Relaxed crystal structures

ZrS2 (P-3m1), relaxed in vdW-DF-cx:
{"group": "P-3m1", "cell": {"a": 3.635, "c": 5.79}, "sites": [["Zr", "1a", 0, 0, 0], ["S", "2d", "1/3", "2/3", 0.2525]]}

PtS2 (P-3m1), relaxed in vdW-DF-cx:
{"group": "P-3m1", "cell": {"a": 3.578, "c": 4.751}, "sites": [["Pt", "1a", 0, 0, 0], ["S", "2d", "1/3", "2/3", 0.255]]}

HfSe2 (P-3m1), relaxed in vdW-DF-cx:
{"group": "P-3m1", "cell": {"a": 3.711, "c": 6.126}, "sites": [["Hf", "1a", 0, 0, 0], ["Se", "2d", "1/3", "2/3", 0.2588]]}

TeSe2 (P-3m1), relaxed in vdW-DF-cx:
{"group": "P-3m1", "cell": {"a": 3.948, "c": 5.836}, "sites": [["Te", "1a", 0, 0, 0], ["Se", "2d", "1/3", "2/3", 0.2904]]}

TeS2 (P-3m1), relaxed in vdW-DF-cx:
{"group": "P-3m1", "cell": {"a": 3.79, "c": 5.746}, "sites": [["Te", "1a", 0, 0, 0], ["S", "2d", "1/3", "2/3", 0.2723]]}

PbS2 (P-3m1), relaxed in vdW-DF-cx:
{"group": "P-3m1", "cell": {"a": 4.009, "c": 4.804}, "sites": [["Pb", "1a", 0, 0, 0], ["S", "2d", "1/3", "2/3", 0.3194]]}

Tl2S (P-3m1), relaxed in vdW-DF-cx:
{"group": "P-3m1", "cell": {"a": 4.202, "c": 5.803}, "sites": [["S", "1a", 0, 0, 0], ["Tl", "2d", "1/3", "2/3", 0.2782]]}

PoS2 (P-3m1), relaxed in vdW-DF-cx:
{"group": "P-3m1", "cell": {"a": 3.909, "c": 5.792}, "sites": [["Po", "1a", 0, 0, 0], ["S", "2d", "1/3", "2/3", 0.2738]]}
